Relaxed structures from a DFT study of these cases:
- tetrakis(tert-butoxo)hafnium adsorbed on a full inhibitor layer of trimethoxy(propyl)silane (bound by Si(nPr)(OMe)3 → SiC6H15O3* + ½ H2; 1.9 per nm²) on bare Ru(0001)
- the reaction Hf(OtBu)4 → C16H35HfO4* + H* (by C-H scission; Hf(OtBu)4 = tetrakis(tert-butoxo)hafnium) at a full inhibitor layer of trimethoxy(propyl)silane (bound by Si(nPr)(OMe)3 → SiC6H15O3* + ½ H2; 1.9 per nm²) on bare Ru(0001)
- the reaction [C6H15O3Si]* + Hf(OtBu)4 → OtBu* + [C6H15O3Si]Hf(OtBu)3* (Hf(OtBu)4 = tetrakis(tert-butoxo)hafnium) at a full inhibitor layer of trimethoxy(propyl)silane (bound by Si(nPr)(OMe)3 → SiC6H15O3* + ½ H2; 1.9 per nm²) on bare Ru(0001)
- the reaction Hf(OtBu)4 → Hf(OtBu)3* + OtBu* (Hf(OtBu)4 = tetrakis(tert-butoxo)hafnium) at a full inhibitor layer of trimethoxy(propyl)silane (bound by Si(nPr)(OMe)3 → SiC6H15O3* + ½ H2; 1.9 per nm²) on bare Ru(0001)
- tetrakis(tert-butoxo)hafnium adsorbed on a full inhibitor layer of trimethoxy(propyl)silane (bound by Si(nPr)(OMe)3 → SiC6H15O3* + ½ H2; 1.9 per nm²), less one molecule per cell, on bare Ru(0001)
- the reaction Hf(OtBu)4 → C16H35HfO4* + H* (by C-H scission; Hf(OtBu)4 = tetrakis(tert-butoxo)hafnium) at a full inhibitor layer of trimethoxy(propyl)silane (bound by Si(nPr)(OMe)3 → SiC6H15O3* + ½ H2; 1.9 per nm²), less one molecule per cell, on bare Ru(0001)
- the reaction Hf(OtBu)4 → Hf(OtBu)3* + OtBu* (Hf(OtBu)4 = tetrakis(tert-butoxo)hafnium) at a full inhibitor layer of trimethoxy(propyl)silane (bound by Si(nPr)(OMe)3 → SiC6H15O3* + ½ H2; 1.9 per nm²), less one molecule per cell, on bare Ru(0001)
- the reaction [C6H15O3Si]* + Hf(OtBu)4 → OtBu* + [C6H15O3Si]Hf(OtBu)3* (Hf(OtBu)4 = tetrakis(tert-butoxo)hafnium) at a full inhibitor layer of trimethoxy(propyl)silane (bound by Si(nPr)(OMe)3 → SiC6H15O3* + ½ H2; 1.9 per nm²), less one molecule per cell, on bare Ru(0001)

They can include metastable forms and reference structures, such as a clean host or a free molecule. Learned potentials proposed many of the starting structures, and made any amorphous part.

A slab (C34H81HfO13Ru100Si3), relaxed in r2SCAN+rVV10 with the first 50 atoms held:
232
Lattice="13.485 0 0 -6.7425 11.6784 0 0 0 32.5" pbc="T T F"
Ru 0 1.557 6
Ru 2.697 1.557 6
Ru 5.394 1.557 6
Ru 8.091 1.557 6
Ru 10.788 1.557 6
Ru -1.349 3.893 6
Ru 1.348 3.893 6
Ru 4.045 3.893 6
Ru 6.742 3.893 6
Ru 9.439 3.893 6
Ru -2.697 6.229 6
Ru 0 6.229 6
Ru 2.697 6.229 6
Ru 5.394 6.229 6
Ru 8.091 6.229 6
Ru -4.046 8.564 6
Ru -1.349 8.564 6
Ru 1.348 8.564 6
Ru 4.045 8.564 6
Ru 6.742 8.564 6
Ru -5.394 10.9 6
Ru -2.697 10.9 6
Ru 0 10.9 6
Ru 2.697 10.9 6
Ru 5.394 10.9 6
Ru 1.348 0.779 8.126
Ru 4.045 0.779 8.126
Ru 6.742 0.779 8.126
Ru 9.439 0.779 8.126
Ru 12.136 0.779 8.126
Ru 0 3.114 8.126
Ru 2.697 3.114 8.126
Ru 5.394 3.114 8.126
Ru 8.091 3.114 8.126
Ru 10.788 3.114 8.126
Ru -1.349 5.45 8.126
Ru 1.348 5.45 8.126
Ru 4.045 5.45 8.126
Ru 6.742 5.45 8.126
Ru 9.439 5.45 8.126
Ru -2.697 7.786 8.126
Ru 0 7.786 8.126
Ru 2.697 7.786 8.126
Ru 5.394 7.786 8.126
Ru 8.091 7.786 8.126
Ru -4.046 10.121 8.126
Ru -1.349 10.121 8.126
Ru 1.348 10.121 8.126
Ru 4.045 10.121 8.126
Ru 6.742 10.121 8.126
Ru -0.001 1.552 10.248
Ru 2.69 1.558 10.246
Ru 5.402 1.555 10.25
Ru -1.349 3.894 10.25
Ru 4.043 3.893 10.244
Ru -2.695 6.224 10.244
Ru 5.391 6.229 10.244
Ru -1.348 8.57 10.246
Ru -2.694 10.901 10.249
Ru 8.09 1.555 10.256
Ru 10.789 1.557 10.255
Ru 1.346 3.897 10.261
Ru 6.74 3.891 10.26
Ru 9.441 3.897 10.255
Ru -0.002 6.223 10.257
Ru 2.697 6.228 10.256
Ru 8.09 6.24 10.256
Ru -4.056 8.568 10.265
Ru 1.347 8.559 10.256
Ru 4.043 8.563 10.25
Ru 6.747 8.563 10.256
Ru -5.391 10.896 10.267
Ru 0.005 10.909 10.255
Ru 2.693 10.901 10.263
Ru 5.392 10.905 10.251
Ru 1.355 0.794 12.281
Ru 4.016 0.804 12.276
Ru 9.465 0.796 12.346
Ru 12.134 0.774 12.27
Ru -0.007 3.087 12.33
Ru 2.723 3.089 12.279
Ru 5.362 3.13 12.3
Ru 8.1 3.141 12.291
Ru 10.767 3.121 12.282
Ru 4.065 5.448 12.29
Ru 6.737 5.423 12.306
Ru 9.427 5.418 12.287
Ru 1.385 5.459 12.342
Ru -2.688 7.794 12.279
Ru -0.006 7.798 12.275
Ru 2.732 7.784 12.285
Ru 5.347 7.783 12.284
Ru -4.015 10.137 12.345
Ru -1.344 10.107 12.271
Ru 1.355 10.082 12.338
Ru 4.057 10.106 12.277
Ru 6.708 10.134 12.343
Ru 6.717 0.802 12.361
Ru -1.376 5.473 12.365
Ru 8.08 7.753 12.364
C 6.442 0.666 14.521
C -1.453 5.682 14.539
H 6.796 5.739 14.466
C 8.055 7.522 14.539
H -2.324 7.675 14.533
O 9.422 0.714 14.619
O -0.128 3.132 14.59
O 1.393 5.424 14.64
H -0.572 7.668 14.592
O -4.069 10.065 14.644
O 1.326 10.079 14.588
O 6.742 10.126 14.629
H -1.006 11.501 14.588
H 5.14 2.408 14.663
H 3.34 0.335 14.771
H 0.203 1.125 14.805
H 8.995 7.019 14.812
H 5.922 7.216 14.827
H 1.704 8.084 14.842
H 4.83 10.82 14.82
H 7.502 3.269 14.902
H -2.383 5.185 14.854
H 3.326 6.015 14.964
C 6.87 6.697 15.041
C -1.461 7.14 14.99
H 11.253 1.511 15.056
H 3.068 4.264 15.091
Si -0.034 4.719 15.114
Si 8.055 9.236 15.132
Si 1.269 11.662 15.114
H 9.902 2.658 15.154
C 5.886 1.873 15.282
C 0.498 2.055 15.302
H 1.585 2.146 15.253
C 2.641 5.244 15.331
C 10.217 1.632 15.378
C 1.93 9.027 15.35
H 3.013 9.153 15.387
C 5.563 10.284 15.43
C -3.539 11.145 15.426
H 5.158 9.309 15.707
C 6.934 2.865 15.753
H -2.571 10.841 15.833
H 5.321 1.524 16.162
H -4.22 11.403 16.239
H 0.164 2.053 16.341
H 6.472 3.708 16.267
H 5.804 10.852 16.331
H 10.109 1.418 16.443
H 7.639 2.403 16.449
H 2.484 5.34 16.406
H 1.516 9.019 16.363
C 6.925 6.303 16.514
C -1.517 7.384 16.499
H 7.803 5.683 16.717
H -1.626 8.451 16.718
O 1.511 11.602 16.749
O 0.197 4.586 16.75
H 6.038 5.735 16.805
O 7.946 9.481 16.768
H -2.367 6.858 16.943
H -1.595 3.539 17.037
H -0.607 7.025 16.987
H 3.292 2.1 17.052
H 3.857 7.45 17.07
H 6.969 7.182 17.158
H -0.369 10.82 17.228
H -4.334 7.904 17.398
C -0.833 4.101 17.592
H 9.173 3.792 17.693
C -4.615 8.921 17.682
H -3.704 9.527 17.739
C 0.458 11.39 17.67
H 1.788 1.544 17.811
C 2.633 2.229 17.914
H 2.25 3.253 17.903
H 6.805 0.666 18.032
C 4.078 8.008 17.983
H 5.141 8.256 17.984
H 3.506 8.94 17.969
H -1.333 4.931 18.099
H 4.47 0.287 18.329
H -0.396 3.439 18.345
H 1.954 6.273 18.339
H 0.847 10.824 18.521
H 8.728 2.353 18.622
C 9.243 3.315 18.673
H -5.078 8.889 18.671
H 9.156 6.047 18.776
H 10.296 3.13 18.899
C 3.87 0.491 19.218
C 3.393 1.94 19.2
O 4.461 5.963 19.157
C 2.237 6.837 19.23
C 3.727 7.174 19.21
H -3.721 11.483 19.228
O 4.529 2.783 19.252
H 1.633 7.747 19.266
O 7.241 4.368 19.439
C 8.612 4.2 19.743
C 9.272 5.576 19.753
Hf 5.358 4.414 19.881
H -3.147 5.5 19.981
H 4.484 0.305 20.102
H 2 6.232 20.11
H 1.611 1.603 20.396
C 2.509 2.225 20.413
H 2.201 3.274 20.414
H 8.801 6.216 20.503
C 4.119 7.921 20.483
H 5.189 8.141 20.473
H 3.573 8.863 20.569
H 8.235 2.566 21.105
C 8.731 3.539 21.115
H 3.057 2.024 21.335
H 9.776 3.394 21.395
H 3.899 7.308 21.359
O 5.164 4.482 21.777
H 8.252 4.164 21.871
H 2.983 3.918 23.145
H 3.205 5.674 23.087
C 5.048 4.549 23.184
H 5.522 6.656 23.229
H 4.988 2.4 23.38
H 6.929 5.593 23.393
H 6.613 3.093 23.494
C 3.576 4.749 23.533
C 5.883 5.729 23.676
C 5.567 3.239 23.769
H 3.436 4.803 24.614
H 5.827 5.82 24.762
H 5.49 3.241 24.858

A slab (C34H81HfO13Ru100Si3), relaxed in r2SCAN+rVV10 with the first 50 atoms held:
232
Lattice="13.485 0 0 -6.7425 11.6784 0 0 0 32.5" pbc="T T F"
Ru 0 1.557 6
Ru 2.697 1.557 6
Ru 5.394 1.557 6
Ru 8.091 1.557 6
Ru 10.788 1.557 6
Ru -1.349 3.893 6
Ru 1.348 3.893 6
Ru 4.045 3.893 6
Ru 6.742 3.893 6
Ru 9.439 3.893 6
Ru -2.697 6.229 6
Ru 0 6.229 6
Ru 2.697 6.229 6
Ru 5.394 6.229 6
Ru 8.091 6.229 6
Ru -4.046 8.564 6
Ru -1.349 8.564 6
Ru 1.348 8.564 6
Ru 4.045 8.564 6
Ru 6.742 8.564 6
Ru -5.394 10.9 6
Ru -2.697 10.9 6
Ru 0 10.9 6
Ru 2.697 10.9 6
Ru 5.394 10.9 6
Ru 1.348 0.779 8.126
Ru 4.045 0.779 8.126
Ru 6.742 0.779 8.126
Ru 9.439 0.779 8.126
Ru 12.136 0.779 8.126
Ru 0 3.114 8.126
Ru 2.697 3.114 8.126
Ru 5.394 3.114 8.126
Ru 8.091 3.114 8.126
Ru 10.788 3.114 8.126
Ru -1.349 5.45 8.126
Ru 1.348 5.45 8.126
Ru 4.045 5.45 8.126
Ru 6.742 5.45 8.126
Ru 9.439 5.45 8.126
Ru -2.697 7.786 8.126
Ru 0 7.786 8.126
Ru 2.697 7.786 8.126
Ru 5.394 7.786 8.126
Ru 8.091 7.786 8.126
Ru -4.046 10.121 8.126
Ru -1.349 10.121 8.126
Ru 1.348 10.121 8.126
Ru 4.045 10.121 8.126
Ru 6.742 10.121 8.126
Ru 2.691 1.557 10.247
Ru 5.4 1.555 10.25
Ru 4.043 3.894 10.247
Ru -2.695 6.224 10.243
Ru 5.39 6.228 10.241
Ru -1.349 8.571 10.245
Ru 4.043 8.565 10.25
Ru -0.001 1.553 10.251
Ru 8.09 1.555 10.258
Ru 10.789 1.558 10.256
Ru -1.347 3.893 10.252
Ru 1.345 3.897 10.262
Ru 6.74 3.89 10.26
Ru 9.44 3.897 10.255
Ru -0.003 6.223 10.254
Ru 2.697 6.228 10.253
Ru 8.09 6.24 10.256
Ru -4.056 8.567 10.268
Ru 1.346 8.559 10.252
Ru 6.749 8.563 10.257
Ru -5.391 10.895 10.269
Ru -2.696 10.9 10.251
Ru 0.003 10.909 10.254
Ru 2.693 10.901 10.262
Ru 5.392 10.906 10.251
Ru 1.356 0.792 12.283
Ru 4.015 0.8 12.278
Ru 9.468 0.796 12.347
Ru 12.135 0.779 12.271
Ru -0.002 3.085 12.339
Ru 2.724 3.093 12.281
Ru 5.36 3.127 12.303
Ru 8.105 3.141 12.29
Ru 10.767 3.119 12.282
Ru 4.058 5.445 12.288
Ru 6.733 5.419 12.301
Ru 9.425 5.42 12.287
Ru 1.382 5.465 12.341
Ru -2.688 7.791 12.284
Ru -0.009 7.8 12.271
Ru 2.729 7.787 12.279
Ru 5.347 7.783 12.283
Ru -1.348 10.107 12.271
Ru 1.349 10.085 12.332
Ru 4.053 10.108 12.276
Ru 6.706 10.138 12.34
Ru 6.72 0.805 12.361
Ru -1.378 5.467 12.361
Ru 8.073 7.75 12.369
Ru -4.017 10.135 12.351
C 6.475 0.725 14.53
C -1.493 5.638 14.533
H 6.68 5.763 14.468
C 7.956 7.525 14.547
H -2.443 7.593 14.493
O 9.442 0.708 14.63
H 5.252 2.529 14.618
O -0.054 3.145 14.622
O 1.359 5.505 14.629
H 5.796 7.279 14.615
H -0.696 7.655 14.638
O 1.308 10.096 14.566
O 6.721 10.154 14.62
H -1.01 11.596 14.609
O -4.097 10.038 14.66
H 3.344 0.293 14.833
H -2.403 5.096 14.833
H 1.536 8.084 14.817
H 4.788 10.804 14.764
H 0.449 1.175 14.856
H 7.637 3.299 14.892
H 8.855 6.971 14.857
H 3.192 6.356 14.953
C 6.704 6.759 14.976
C -1.577 7.091 14.989
H 11.29 1.478 15.057
Si -0.032 4.744 15.119
Si 8.009 9.237 15.141
Si 1.28 11.669 15.118
H 1.771 2.311 15.202
H 9.955 2.639 15.18
H 3.144 4.603 15.204
C 5.964 1.969 15.26
C 0.697 2.137 15.318
C 1.857 9.004 15.311
H 2.948 9.046 15.301
C 10.257 1.607 15.389
C 2.595 5.536 15.362
C 5.54 10.341 15.409
C -3.515 11.078 15.457
C 7.042 2.926 15.739
H 5.164 9.381 15.771
H -2.532 10.744 15.801
H 5.358 1.658 16.125
H 6.608 3.795 16.238
H 1.485 9.03 16.336
H 5.765 10.988 16.259
H -4.152 11.305 16.315
H 0.428 2.132 16.376
H 7.722 2.442 16.447
H 2.392 5.689 16.422
H 10.157 1.384 16.454
C 6.541 6.483 16.472
C -1.73 7.318 16.493
H 5.649 5.874 16.657
H -1.906 8.375 16.716
O 0.203 4.65 16.756
O 7.884 9.481 16.773
O 1.521 11.575 16.752
H 3.891 3.153 16.946
H 7.404 5.943 16.87
H -2.576 6.743 16.882
H -0.833 6.998 17.028
H 6.438 7.411 17.04
H -1.483 3.446 17.07
H -0.507 11.463 17.241
H -4.506 7.806 17.351
H 4.133 8.23 17.413
C -0.793 4.11 17.606
H 2.842 1.955 17.723
H 2.377 3.666 17.71
C -4.829 8.778 17.732
C 0.486 11.297 17.675
C 3.221 2.979 17.79
H 9.209 4.379 17.76
H -3.941 9.359 18.006
H 0.546 10.257 18.017
H -1.382 4.912 18.06
H 2.983 9.403 18.078
C 3.548 8.494 18.297
H 5.996 9.731 18.336
H 5.829 2.356 18.407
H -0.307 3.536 18.4
H 7.337 0.275 18.542
H 2.848 7.678 18.496
H 8.413 3.047 18.611
H 8.049 8.611 18.624
C 9.173 3.826 18.702
H 10.142 3.346 18.862
H -3.593 6.447 19.029
C 3.965 3.191 19.102
O 4.502 4.506 19.107
H 4.829 10.816 19.111
H 4.768 1.17 19.193
C 5.123 2.203 19.227
C 5.403 9.894 19.237
C 4.475 8.709 19.488
O 7.56 5.331 19.61
O 5.272 7.551 19.654
C 8.829 4.759 19.86
Hf 5.709 5.71 20.028
C 9.849 5.89 19.966
H 6.083 10.021 20.083
H 5.649 2.355 20.175
H 2.208 3.791 20.199
H -2.639 5.502 20.186
H 2.565 2.057 20.316
C 3.01 3.054 20.284
H 3.033 9.812 20.678
H 9.56 6.578 20.764
C 3.663 8.923 20.762
H 3.019 8.059 20.945
H 8.026 3.177 21.096
H 3.544 3.229 21.221
C 8.769 3.975 21.169
H 9.737 3.526 21.404
H 4.329 9.048 21.618
O 5.466 5.364 21.89
H 8.482 4.636 21.989
H 3.131 4.998 23.058
H 3.56 6.715 23.129
C 5.246 5.377 23.287
H 4.919 3.243 23.364
C 3.783 5.729 23.54
H 5.952 7.407 23.478
H 6.605 3.729 23.605
H 7.209 6.178 23.704
C 5.568 3.987 23.829
C 6.165 6.426 23.906
H 3.563 5.74 24.609
H 5.424 3.946 24.91
H 6.025 6.48 24.988

A slab (C18H45O9Ru100Si3), relaxed in r2SCAN+rVV10 with the first 50 atoms held:
175
Lattice="13.485 0 0 -6.7425 11.6784 0 0 0 27.5" pbc="T T F"
Ru 0 1.557 6
Ru 2.697 1.557 6
Ru 5.394 1.557 6
Ru 8.091 1.557 6
Ru 10.788 1.557 6
Ru -1.349 3.893 6
Ru 1.348 3.893 6
Ru 4.045 3.893 6
Ru 6.742 3.893 6
Ru 9.439 3.893 6
Ru -2.697 6.229 6
Ru 0 6.229 6
Ru 2.697 6.229 6
Ru 5.394 6.229 6
Ru 8.091 6.229 6
Ru -4.046 8.564 6
Ru -1.349 8.564 6
Ru 1.348 8.564 6
Ru 4.045 8.564 6
Ru 6.742 8.564 6
Ru -5.394 10.9 6
Ru -2.697 10.9 6
Ru 0 10.9 6
Ru 2.697 10.9 6
Ru 5.394 10.9 6
Ru 1.348 0.779 8.126
Ru 4.045 0.779 8.126
Ru 6.742 0.779 8.126
Ru 9.439 0.779 8.126
Ru 12.136 0.779 8.126
Ru 0 3.114 8.126
Ru 2.697 3.114 8.126
Ru 5.394 3.114 8.126
Ru 8.091 3.114 8.126
Ru 10.788 3.114 8.126
Ru -1.349 5.45 8.126
Ru 1.348 5.45 8.126
Ru 4.045 5.45 8.126
Ru 6.742 5.45 8.126
Ru 9.439 5.45 8.126
Ru -2.697 7.786 8.126
Ru 0 7.786 8.126
Ru 2.697 7.786 8.126
Ru 5.394 7.786 8.126
Ru 8.091 7.786 8.126
Ru -4.046 10.121 8.126
Ru -1.349 10.121 8.126
Ru 1.348 10.121 8.126
Ru 4.045 10.121 8.126
Ru 6.742 10.121 8.126
Ru 2.691 1.549 10.249
Ru 8.093 1.559 10.226
Ru -2.692 6.223 10.24
Ru -0.003 6.223 10.243
Ru 5.387 6.23 10.237
Ru 8.089 6.238 10.249
Ru -1.352 8.568 10.247
Ru 4.042 8.564 10.241
Ru 6.742 8.566 10.249
Ru 0.003 1.555 10.252
Ru 5.406 1.552 10.252
Ru 10.787 1.557 10.266
Ru -1.346 3.892 10.264
Ru 1.346 3.896 10.252
Ru 4.047 3.895 10.256
Ru 6.743 3.892 10.257
Ru 9.444 3.893 10.263
Ru 2.697 6.229 10.256
Ru -4.056 8.568 10.256
Ru 1.345 8.57 10.272
Ru -5.396 10.898 10.271
Ru -2.693 10.899 10.259
Ru 0.003 10.905 10.255
Ru 2.691 10.9 10.26
Ru 5.394 10.903 10.266
Ru 1.356 0.79 12.291
Ru 4.02 0.797 12.281
Ru 9.451 0.777 12.288
Ru 12.115 0.757 12.287
Ru 0.041 3.099 12.338
Ru 2.711 3.113 12.288
Ru 5.376 3.121 12.307
Ru 8.102 3.116 12.276
Ru 10.777 3.099 12.349
Ru 6.741 5.434 12.299
Ru 9.421 5.44 12.27
Ru 1.391 5.463 12.28
Ru 4.019 5.457 12.302
Ru 8.072 7.742 12.34
Ru -2.69 7.792 12.275
Ru -0.008 7.781 12.306
Ru 2.717 7.768 12.293
Ru 5.34 7.782 12.278
Ru -1.356 10.091 12.275
Ru 4.04 10.129 12.283
Ru 6.706 10.126 12.348
Ru 6.73 0.8 12.362
Ru -1.35 5.495 12.354
Ru -4.023 10.125 12.353
Ru 1.353 10.135 12.352
H 5.358 2.885 14.335
H 6.845 5.57 14.345
H -0.243 7.675 14.437
H 5.2 0.36 14.466
C 6.184 0.855 14.46
C -1.393 5.808 14.515
C 8.022 7.415 14.487
O 0.045 3.238 14.588
O 10.906 3.166 14.618
O 6.648 9.96 14.648
O 1.323 10.256 14.614
O -4.136 9.959 14.652
H 2.045 3.736 14.795
H -2.401 6.184 14.753
H 5.909 7.008 14.78
H 8.989 6.962 14.761
H 3.09 0.266 14.879
H 2.027 8.335 14.858
H 5.217 11.39 14.936
C 5.983 2.261 15.032
H 9.008 2.525 15.008
H 9.195 4.298 14.998
C 6.879 6.521 14.954
H 6.932 2.796 15.119
Si -1.284 4.102 15.103
H 0.635 6.308 15.115
C -0.361 6.769 15.094
Si 7.996 9.108 15.124
H 3.216 9.617 15.164
H 0.128 0.264 15.256
C 1.273 3.167 15.327
C 9.654 3.35 15.3
C 2.171 9.324 15.303
H 1.581 2.121 15.382
C 6.177 11.103 15.376
C -3.607 11.018 15.461
Si 0.507 11.44 15.469
H -2.571 10.777 15.701
O 8.293 0.714 16.301
H 4.282 1.768 16.288
H 1.132 3.583 16.327
C 5.225 2.319 16.358
H 9.811 3.334 16.381
C 6.954 6.042 16.404
H -1.672 7.88 16.398
H 1.911 9.288 16.363
H 6.066 10.844 16.431
H -4.191 11.133 16.377
C -0.75 7.296 16.474
H 10.23 0.03 16.554
H 4.987 3.35 16.631
H 6.152 5.334 16.618
H 7.908 5.545 16.603
O -0.275 10.485 16.566
O -1.246 3.983 16.749
H 11.93 1.913 16.764
O 7.933 9.261 16.77
H 0.017 7.954 16.886
C 9.349 0.301 17.143
H 6.859 6.884 17.092
H 5.818 1.884 17.165
H -0.921 6.464 17.161
H -4.305 7.662 17.276
C -1.229 2.73 17.417
C -4.561 8.675 17.601
H -3.645 9.275 17.605
H 9.609 1.133 17.8
H -0.222 2.503 17.778
C -0.732 10.854 17.847
H 2.325 11.123 17.765
H -1.731 11.303 17.799
H 11.584 2.78 18.277
H -0.061 11.571 18.331
H -0.788 9.952 18.462
H -4.952 8.626 18.619

A slab (C34H81HfO13Ru100Si3), relaxed in r2SCAN+rVV10 with the first 50 atoms held:
232
Lattice="13.485 0 0 -6.7425 11.6784 0 0 0 32.5" pbc="T T F"
Ru 0 1.557 6
Ru 2.697 1.557 6
Ru 5.394 1.557 6
Ru 8.091 1.557 6
Ru 10.788 1.557 6
Ru -1.349 3.893 6
Ru 1.348 3.893 6
Ru 4.045 3.893 6
Ru 6.742 3.893 6
Ru 9.439 3.893 6
Ru -2.697 6.229 6
Ru 0 6.229 6
Ru 2.697 6.229 6
Ru 5.394 6.229 6
Ru 8.091 6.229 6
Ru -4.046 8.564 6
Ru -1.349 8.564 6
Ru 1.348 8.564 6
Ru 4.045 8.564 6
Ru 6.742 8.564 6
Ru -5.394 10.9 6
Ru -2.697 10.9 6
Ru 0 10.9 6
Ru 2.697 10.9 6
Ru 5.394 10.9 6
Ru 1.348 0.779 8.126
Ru 4.045 0.779 8.126
Ru 6.742 0.779 8.126
Ru 9.439 0.779 8.126
Ru 12.136 0.779 8.126
Ru 0 3.114 8.126
Ru 2.697 3.114 8.126
Ru 5.394 3.114 8.126
Ru 8.091 3.114 8.126
Ru 10.788 3.114 8.126
Ru -1.349 5.45 8.126
Ru 1.348 5.45 8.126
Ru 4.045 5.45 8.126
Ru 6.742 5.45 8.126
Ru 9.439 5.45 8.126
Ru -2.697 7.786 8.126
Ru 0 7.786 8.126
Ru 2.697 7.786 8.126
Ru 5.394 7.786 8.126
Ru 8.091 7.786 8.126
Ru -4.046 10.121 8.126
Ru -1.349 10.121 8.126
Ru 1.348 10.121 8.126
Ru 4.045 10.121 8.126
Ru 6.742 10.121 8.126
Ru 2.69 1.556 10.241
Ru 5.402 1.553 10.231
Ru 8.092 1.56 10.241
Ru -1.348 3.893 10.248
Ru 1.339 3.887 10.243
Ru 4.04 3.898 10.244
Ru 6.747 3.896 10.246
Ru 9.443 3.893 10.25
Ru -2.688 6.226 10.239
Ru 0.003 6.215 10.246
Ru 5.399 6.236 10.244
Ru -1.347 8.574 10.242
Ru -2.693 10.899 10.244
Ru -0.005 1.552 10.252
Ru 10.783 1.551 10.26
Ru 2.686 6.216 10.254
Ru 8.09 6.243 10.262
Ru -4.065 8.573 10.27
Ru 1.352 8.57 10.272
Ru 4.039 8.57 10.259
Ru 6.744 8.563 10.259
Ru -5.395 10.896 10.265
Ru 0.011 10.905 10.254
Ru 2.691 10.898 10.281
Ru 5.388 10.901 10.263
Ru 1.341 0.794 12.276
Ru 4.021 0.809 12.258
Ru 6.699 0.821 12.323
Ru 12.13 0.774 12.277
Ru 2.737 3.06 12.296
Ru 5.375 3.127 12.287
Ru 10.769 3.105 12.279
Ru 8.1 3.152 12.28
Ru 6.751 5.432 12.29
Ru 9.44 5.429 12.279
Ru -1.394 5.463 12.347
Ru 4.093 5.455 12.291
Ru 2.724 7.748 12.337
Ru -2.683 7.812 12.266
Ru -0.023 7.802 12.263
Ru 5.388 7.786 12.279
Ru -1.342 10.11 12.267
Ru 4.053 10.113 12.295
Ru -4.013 10.161 12.336
Ru 9.434 0.802 12.35
Ru -0.051 3.088 12.368
Ru 1.418 5.504 12.393
Ru 8.103 7.759 12.383
Ru 1.342 10.106 12.369
Ru 6.709 10.123 12.353
H 1.422 3.929 13.227
H 5.083 2.804 14.269
C 1.954 6.32 14.31
H 2.275 7.407 14.266
C 6.205 0.899 14.43
H -2.205 7.821 14.357
H 5.475 0.083 14.545
C -1.799 5.694 14.478
H -0.518 7.463 14.548
H 4.713 5.49 14.561
H -2.9 5.556 14.563
C 8.397 7.602 14.56
H 3.127 0.601 14.674
H -0.012 1.047 14.712
O 9.161 0.96 14.659
O -0.362 3.077 14.665
H 0.935 6.398 14.7
O 6.787 10.016 14.657
O -4.022 10.255 14.66
O 1.116 10.292 14.739
H 7.713 5.581 14.769
H -4.047 7.318 14.753
H 4.76 9.783 14.778
H 11.189 0.809 14.877
H 2.958 3.69 14.891
H 6.454 6.765 14.944
C -1.512 7.133 14.9
C 5.667 2.198 15.021
H 7.542 3.261 14.951
Si 7.734 0.231 15.114
C 7.489 6.561 15.219
H 4.397 7.135 15.151
Si -5.283 9.298 15.165
C 10.294 0.552 15.443
C 0.083 1.914 15.377
C 4.245 6.076 15.372
C -3.704 11.451 15.388
Si -1.278 4.235 15.455
C 2.776 5.764 15.492
H 2.592 9.031 15.47
C 5.623 9.764 15.45
H 1.133 2.036 15.647
C 6.702 3.114 15.641
H 0.932 8.44 15.623
H 3.516 11.154 15.595
C 2.586 4.278 15.737
C 1.563 9.32 15.693
H 4.875 1.983 15.756
H 6.274 4.095 15.843
O 10.916 3.322 15.901
H 1.531 4.067 15.877
H 5.672 8.782 15.93
H -2.756 11.306 15.911
H 2.253 0.005 16.11
H 9.178 4.424 16.084
H 5.542 10.533 16.22
H -0.525 1.752 16.27
H 4.764 5.82 16.302
H 10.287 1.066 16.403
C -1.637 7.497 16.375
H -1.536 8.582 16.5
H 7.098 2.705 16.573
H 3.134 3.989 16.639
C 9.88 3.857 16.7
O 2.302 6.459 16.662
C 7.604 6.459 16.743
H 1.517 9.727 16.704
O 7.836 0.328 16.769
O -0.495 4.667 16.835
H -2.619 7.201 16.758
O -5.43 9.573 16.789
H -0.874 7.002 16.976
H 7.13 5.551 17.124
H 8.653 6.436 17.053
H 9.339 3.029 17.164
H 7.137 7.313 17.236
H -0.544 10.824 17.307
H -3.432 9.428 17.384
H 5.977 0.899 17.51
H 10.27 4.514 17.489
C 6.704 0.081 17.58
H 3.806 10.15 17.69
C -4.448 9.406 17.79
H 0.642 3.31 17.916
C -0.308 3.851 17.98
H 5.084 3.961 18.028
H -1.121 3.127 18.098
H -4.588 8.454 18.311
H 5.738 8.65 18.307
H 3.149 2.435 18.474
H -4.548 10.218 18.514
Hf 2.258 6.573 18.583
H 0.291 11.674 18.617
C 3.673 10.375 18.749
H -0.276 4.502 18.855
H -1.005 9.039 18.896
H 2.621 10.62 18.911
H 4.274 11.253 18.996
C 5.207 4.129 19.1
H -2.181 6.816 19.097
H 5.596 5.139 19.249
O 0.434 6.852 19.202
O 3.306 8.061 19.183
O 2.968 4.938 19.308
C 5.553 8.836 19.366
C 3.282 2.587 19.548
H 5.943 3.415 19.476
C 4.082 9.171 19.591
H 6.196 9.66 19.682
C 3.867 3.972 19.816
H 3.944 1.805 19.929
H 5.827 7.942 19.931
C -0.562 8.905 19.885
H 0.421 9.383 19.89
H 2.309 2.487 20.034
C -1.773 6.722 20.105
C -0.414 7.416 20.184
H -1.675 5.661 20.339
H -1.196 9.4 20.625
H -2.477 7.167 20.812
C 3.807 9.429 21.069
H 2.749 9.655 21.22
C 4.026 4.212 21.314
H 4.396 10.273 21.433
H 4.419 5.216 21.488
C 0.216 7.202 21.558
H 1.191 7.694 21.604
H 0.359 6.134 21.739
H 4.061 8.546 21.66
H 4.71 3.487 21.76
H 3.057 4.129 21.811
H -0.412 7.608 22.354
